Relaxed crystal structures

Sr3YRhO6 (R-3c), relaxed in r2SCAN:
{"group": "R-3c", "cell": {"a": 9.774, "c": 11.335}, "sites": [["Sr", "18e", 0.3694, 0, 0.25], ["Y", "6a", 0, 0, 0.25], ["Rh", "6b", 0, 0, 0], ["O", "36f", 0.0225, 0.179, 0.3877]]}

CuRhO2 (R-3m), relaxed in r2SCAN:
{"group": "R-3m", "cell": {"a": 3.086, "c": 17.023}, "sites": [["Cu", "3a", 0, 0, 0], ["Rh", "3b", 0, 0, 0.5], ["O", "6c", 0, 0, 0.1072]]}

LiRhO2 (R-3m), relaxed in r2SCAN:
{"group": "R-3m", "cell": {"a": 3.04, "c": 14.091}, "sites": [["Li", "3a", 0, 0, 0], ["Rh", "3b", 0, 0, 0.5], ["O", "6c", 0, 0, 0.2434]]}

RhBO3 (R-3c), relaxed in r2SCAN:
{"group": "R-3c", "cell": {"a": 4.651, "c": 14.433}, "sites": [["B", "6a", 0, 0, 0.25], ["Rh", "6b", 0, 0, 0], ["O", "18e", 0.295, 0, 0.25]]}

AgRhO2 (R-3m), relaxed in r2SCAN:
{"group": "R-3m", "cell": {"a": 3.074, "c": 18.687}, "sites": [["Ag", "3a", 0, 0, 0], ["Rh", "3b", 0, 0, 0.5], ["O", "6c", 0, 0, 0.1126]]}

CuRhO2 (P63/mmc), relaxed in r2SCAN:
{"group": "P6_3/mmc", "cell": {"a": 3.085, "c": 11.351}, "sites": [["Cu", "2c", "1/3", "2/3", 0.25], ["Rh", "2a", 0, 0, 0], ["O", "4f", "1/3", "2/3", 0.0892]]}
